Relaxed surfaces of LaMoN3 (C2/c)

Miller indices refer to the conventional cell with roughly a = 10.8 Å, b = 10.1 Å, c = 6.3 Å, beta = 107.9°. A slab's termination, or an adsorbate's site, needn't be the most stable one. Unless it was free, the lattice is the bulk crystal's, which may come from another functional.

A (110) slab (8 La, 8 Mo and 24 N atoms), relaxed in r2SCAN with the first 16 atoms held:
40
Lattice="6.2937 0 0 1.6436 7.2068 0 0 0 28.5055" pbc="T T F"
N 5.266 4.393 11.558
Mo 5.7 2.769 12.097
N 2.552 0.05 12.285
La 3.217 4.966 12.932
N 1.14 2.721 13.007
N 4.287 2.406 13.327
Mo 2.553 1.497 13.392
N 7.461 6.35 13.48
N 2.12 0.988 15.026
Mo 7.027 5.841 15.114
N 5.294 4.932 15.178
N 2.147 4.617 15.498
La 6.364 2.372 15.573
N 5.385 0.081 16.221
Mo 3.881 4.57 16.409
N 4.314 2.945 16.947
N 4.287 0.397 6.809
Mo 5.415 6.365 7.923
N 3.535 5.7 8.036
N 6.71 5.027 8.334
La 4.626 2.278 8.386
Mo 2.196 4.766 8.965
N 2.533 2.972 9.064
N 3.762 0.282 9.374
La 1.601 0.663 10.068
N 5.765 1.693 10.631
N 2.257 5.554 10.637
La 6.411 6.463 11.292
La 3.17 0.875 17.214
N 1.03 1.784 17.868
N 3.816 5.645 17.875
La 1.686 6.675 18.437
N 5.819 7.056 19.131
N 7.047 4.366 19.442
Mo 1.091 2.572 19.541
La 4.955 5.06 20.12
N 2.871 2.311 20.171
N 6.046 1.638 20.47
Mo 4.166 0.973 20.582
N 5.294 6.941 21.697

A (010) slab (12 La, 12 Mo and 36 N atoms), relaxed in r2SCAN:
60
Lattice="6.2937 0 0 -3.0066 10.2844 0 0 0 30.5983" pbc="T T F"
N -0.316 1.346 7.983
N 0.456 8.939 7.983
La 1.573 0 8.729
N -1.057 3.89 9.244
N 1.197 6.394 9.244
Mo 5.338 2.092 9.417
La 3.217 5.142 9.364
Mo 1.096 8.192 9.417
N 3.494 1.455 9.973
N 2.94 8.83 9.973
N 0.474 1.554 10.637
N -0.334 8.731 10.637
La 0.07 5.142 11.109
Mo 2.219 2.164 11.199
Mo -2.078 8.121 11.199
N 2.27 4.005 11.265
N 4.164 6.28 11.265
La 4.72 0 12.171
N 2.718 1.456 12.743
N -2.578 8.829 12.743
N -1.005 3.798 12.881
N 1.146 6.487 12.881
La 3.217 5.142 13.419
N 5.704 1.187 14.183
N 0.73 9.097 14.183
La 1.573 0 14.36
Mo -0.594 3.006 14.4
Mo 0.734 7.278 14.4
N 1.131 3.617 15.085
N -0.991 6.668 15.085
N 4.278 3.617 15.513
N 2.156 6.668 15.513
La 4.72 0 16.238
Mo 2.553 3.006 16.198
Mo 3.881 7.278 16.198
N 2.557 1.187 16.415
N -2.416 9.097 16.415
La 0.07 5.142 17.179
N 2.141 3.798 17.717
N 4.293 6.487 17.717
N 5.865 1.456 17.855
N 0.569 8.829 17.855
La 1.573 0 18.427
N -0.877 4.005 19.334
N 1.017 6.28 19.334
Mo 5.365 2.164 19.399
Mo 1.069 8.121 19.399
La 3.217 5.142 19.489
N 3.621 1.554 19.961
N 2.813 8.731 19.961
N 0.347 1.455 20.625
N -0.207 8.83 20.625
Mo 2.191 2.092 21.182
La 0.07 5.142 21.234
Mo -2.05 8.192 21.182
N 2.09 3.89 21.354
N 4.344 6.394 21.354
La 4.72 0 21.87
N 2.831 1.346 22.616
N 3.603 8.939 22.616

A (22-1) slab (12 La, 12 Mo and 36 N atoms), relaxed in r2SCAN:
60
Lattice="7.3918 0 0 -2.3053 12.8993 0 0 0 24.962" pbc="T T F"
N 0.641 8.803 7.865
N 2.488 6.407 8.226
Mo 3.081 4.676 8.262
N 3.97 9.836 8.364
N 3.922 0.539 8.629
N 6.591 1.886 8.637
N -0.905 11.624 8.58
La 1.523 0.975 8.828
La 1.477 10.905 8.913
Mo 1.112 7.591 8.987
N 4.604 4.854 9.072
N 2.007 3.588 9.211
La -0.457 4.157 9.351
La 4.694 7.597 9.443
Mo 5.001 10.835 9.406
N -0.341 6.598 9.539
Mo 5.363 0.971 9.604
N 3.734 12.204 10.163
N 1.826 8.63 10.446
N 5.624 9.564 10.541
N 1.49 0.93 11.259
N 4.937 1.953 11.265
N 1.036 11.417 11.638
N -0.127 3.889 11.732
N 5.084 6.941 11.823
N 2.483 5.608 12.011
La 0.201 6.419 12.109
Mo 1.602 9.638 12.073
La 2.317 3.101 12.173
Mo -0.272 12.607 12.429
Mo 5.852 3.013 12.533
La 3.263 12.518 12.789
Mo 3.978 5.982 12.889
La 5.379 9.201 12.853
N 3.097 10.012 12.951
N 0.496 8.678 13.139
N -1.685 11.731 13.23
N 4.544 4.203 13.324
N 2.949 0.767 13.696
N 6.395 1.791 13.703
N -0.044 6.056 14.421
N 3.754 6.989 14.516
N 1.847 3.415 14.799
Mo 2.522 1.749 15.358
N -1.471 9.021 15.423
La 0.886 8.023 15.519
Mo 0.579 4.785 15.556
La -1.355 11.463 15.611
N 3.573 12.031 15.751
N 0.976 10.765 15.89
La 4.103 4.714 16.049
Mo 4.468 8.028 15.975
La 6.362 1.745 16.134
N 1.295 0.834 16.325
N 3.964 2.181 16.333
N 6.486 3.996 16.381
N 1.61 5.784 16.598
N 3.092 9.213 16.736
Mo 2.499 10.944 16.7
N 4.939 6.817 17.097
